Relaxed structures: Sr2BeP2

One point defect at a time was put into Sr2BeP2: P-on-Be antisite; Be interstitial; Li interstitial. The perfect cell has 30 atoms. Its lattice was held, and the atoms relaxed.

Sr2BeP2 (Cmc21), relaxed in PBEsol:
{"group": "Cmc2_1", "cell": {"a": 3.941, "b": 16.721, "c": 7.238}, "sites": [["Be", "4a", 0, 0.3797, 0.9206], ["P", "4a", 0, 0.1543, 0.297], ["P", "4a", 0, 0.4209, 0.1998], ["Sr", "4a", 0, 0.0268, 0.9995], ["Sr", "4a", 0, 0.2142, 0.6929]]}

A neutral P-on-Be antisite in Sr2BeP2 (Cmc21), 30-atom cell, relaxed in r2SCAN:
30
Lattice="-3.9904 0 7.2954 -5.9856 -8.5185 0 5.9856 -8.5185 0" pbc="T T T"
Sr -1.993 -8.92 0.043
Sr 2.019 -8.903 0.046
Be 4.012 -6.38 0.538
Be 0.004 -6.45 0.594
Be -4.012 -6.432 0.568
P -0.009 -14.386 1.492
P -2.008 -5.949 1.537
P 2.006 -5.885 1.477
P -4.053 -9.91 2.082
Sr 2.007 -12.143 2.163
P -0.017 -9.904 2.192
Sr -0.032 -3.715 2.239
P -1.984 -1.334 2.157
Sr -2.02 -12.211 2.417
Sr 1.987 -8.036 3.642
Sr -2.041 -8.207 3.746
Sr -5.972 -8.1 3.68
P -4.164 -10.744 4.104
Be -2.07 -2.052 4.127
Be 0.129 -10.618 4.207
P -6.202 -11.05 5.117
P -3.934 -2.65 5.103
P -1.628 -11.114 5.312
Sr -3.953 -13.296 5.839
P 0.021 -7.07 5.82
P -3.983 -7.16 5.892
P -7.994 -7.114 5.85
Sr -5.916 -4.934 5.897
Sr -2.018 -4.904 5.854
Sr -4.045 -0.43 7.244

A neutral P-on-Be antisite in Sr2BeP2 (Cmc21), 30-atom cell, relaxed in PBEsol:
30
Lattice="-3.9405 0 7.2385 -5.9108 -8.3603 0 5.9108 -8.3603 0" pbc="T T T"
Sr -1.953 -8.765 0.012
Sr 1.978 -8.765 0.012
Be -3.95 -6.348 0.574
Be -0.001 -6.33 0.608
Be 3.951 -6.321 0.564
P 0.001 -14.152 1.469
P -1.982 -5.813 1.507
P 1.982 -5.793 1.49
P -3.945 -9.757 2.045
P -0.01 -9.692 2.136
P -1.96 -1.324 2.14
Sr 1.973 -11.953 2.217
Sr -1.967 -12 2.306
Sr -0.006 -3.64 2.298
Sr -5.872 -7.953 3.648
Sr 1.968 -7.904 3.614
Sr -2.012 -7.968 3.671
Be 0.08 -10.378 4.139
Be -2.044 -2.002 4.141
P -3.953 -10.4 4.151
P -6.098 -10.896 5.107
P -1.765 -10.911 5.121
P -3.941 -2.579 5.078
Sr -3.935 -13.098 5.792
P -7.887 -7.013 5.786
P -3.936 -6.98 5.833
P 0.002 -6.981 5.775
Sr -5.88 -4.8 5.87
Sr -2.002 -4.771 5.879
Sr -3.971 -0.439 7.211

A neutral Be interstitial in Sr2BeP2 (Cmc21), 30-atom cell, relaxed in r2SCAN:
31
Lattice="-3.9904 0 7.2954 -5.9856 -8.5185 0 5.9856 -8.5185 0" pbc="T T T"
Sr -2.037 -8.863 0.082
Sr 2.034 -8.858 0.08
Sr -0.004 -0.787 0.139
Be 0.009 -6.419 0.54
Be -3.969 -6.392 0.593
Be 3.963 -6.396 0.577
P -0.007 -14.514 1.445
P -1.98 -5.959 1.526
P 1.993 -5.961 1.489
P -0.009 -10.157 2.04
P -3.987 -9.966 2.239
P -2 -1.45 2.23
Sr -3.891 -3.764 2.431
Sr -2.115 -12.323 2.532
Sr 0.027 -3.784 2.47
Sr -1.969 -8.15 3.671
Sr -5.993 -8.132 3.68
Sr 1.978 -8.127 3.677
Be 0.019 -10.68 4.141
Be -3.999 -10.543 4.252
Be -2.011 -2.062 4.255
P -4.001 -2.617 5.136
P -6.046 -10.985 5.194
P -1.922 -10.968 5.177
P -3.995 -7.07 5.815
P -8.106 -7.006 5.86
P 0.126 -7.036 5.856
Sr -5.99 -4.773 6.017
Sr -1.981 -4.799 5.968
Be -3.995 -15.129 6.613
Sr -3.987 -12.22 6.739

A neutral Be interstitial in Sr2BeP2 (Cmc21), 30-atom cell, relaxed in PBEsol:
31
Lattice="-3.9405 0 7.2385 -5.9108 -8.3603 0 5.9108 -8.3603 0" pbc="T T T"
Sr -2.013 -8.705 0.076
Sr 2.01 -8.699 0.073
Sr -0.002 -0.768 0.139
Be 0.007 -6.313 0.545
Be -3.919 -6.295 0.591
Be 3.914 -6.297 0.576
P -0.006 -14.253 1.433
P 1.964 -5.852 1.477
P -1.953 -5.85 1.509
P -0.01 -9.963 2.017
P -3.933 -9.78 2.216
P -1.979 -1.42 2.202
Sr -3.849 -3.714 2.427
Sr -2.082 -12.112 2.527
Sr 0.025 -3.722 2.465
Sr -5.918 -7.969 3.644
Sr -1.942 -7.984 3.633
Sr 1.951 -7.966 3.642
Be 0.02 -10.461 4.119
Be -3.945 -10.326 4.242
Be -1.99 -2.006 4.232
P -5.966 -10.778 5.15
P -1.9 -10.764 5.135
P -3.954 -2.564 5.097
P -7.987 -6.888 5.788
P -3.944 -6.947 5.756
P 0.106 -6.913 5.785
Sr -1.957 -4.693 5.941
Sr -5.916 -4.672 5.988
Be -3.945 -14.844 6.54
Sr -3.937 -11.99 6.698

A neutral Li interstitial in Sr2BeP2 (Cmc21), 30-atom cell, relaxed in r2SCAN:
31
Lattice="-3.9904 0 7.2954 -5.9856 -8.5185 0 5.9856 -8.5185 0" pbc="T T T"
Sr -2.008 -8.867 0
Sr -0.01 -0.429 0.03
Be -3.988 -6.399 0.544
Be 0.009 -6.46 0.629
Be 3.978 -6.45 0.575
P -0.05 -14.436 1.543
P -2.01 -5.905 1.503
P 2.058 -5.904 1.588
Sr -1.998 -11.948 1.936
P -4.002 -9.874 2.172
P 0.006 -9.874 2.157
P -1.99 -1.376 2.227
Sr 1.997 -12.171 2.266
Sr -0.006 -3.652 2.266
Li -1.991 -14.586 3.302
Sr -5.875 -8.215 3.722
Sr 1.892 -8.226 3.712
Sr -1.996 -8.086 3.674
Be -0.036 -10.666 4.148
Be -3.952 -10.662 4.165
Be -1.997 -2.104 4.227
P -1.993 -11.232 5.024
P -4.001 -2.623 5.139
P -5.977 -11.135 5.169
P -7.991 -7.068 5.756
Sr -4.028 -13.381 5.897
P -3.96 -7.133 5.908
P -0.014 -7.148 5.874
Sr -2.001 -4.879 5.908
Sr -5.942 -4.842 5.926
Sr -1.979 -9.012 7.284

A neutral Li interstitial in Sr2BeP2 (Cmc21), 30-atom cell, relaxed in PBEsol:
31
Lattice="-3.9405 0 7.2385 -5.9108 -8.3603 0 5.9108 -8.3603 0" pbc="T T T"
Sr -0.009 -0.441 0.01
Be 3.925 -6.37 0.597
Be -3.949 -6.309 0.572
Be 0.024 -6.38 0.652
P -0.051 -14.166 1.534
P -1.981 -5.805 1.497
P 2.03 -5.793 1.571
Sr -1.975 -11.716 1.887
P -3.959 -9.671 2.135
P 0.013 -9.67 2.112
P -1.965 -1.349 2.182
Sr 1.972 -11.966 2.267
Sr -0.004 -3.606 2.269
Li -1.967 -14.193 3.378
Sr -1.971 -7.931 3.635
Sr -5.815 -8.037 3.676
Sr 1.881 -8.05 3.661
Be -3.914 -10.452 4.131
Be -0.026 -10.456 4.109
Be -1.972 -2.046 4.197
P -1.967 -11.064 4.942
P -5.904 -10.924 5.12
P -3.951 -2.571 5.084
P -7.893 -6.945 5.715
P -0.014 -7.032 5.817
Sr -3.985 -13.123 5.884
P -3.907 -7.014 5.851
Sr -1.976 -4.783 5.877
Sr -5.861 -4.742 5.918
Sr -1.952 -8.884 7.195
Sr -5.927 -8.708 7.22
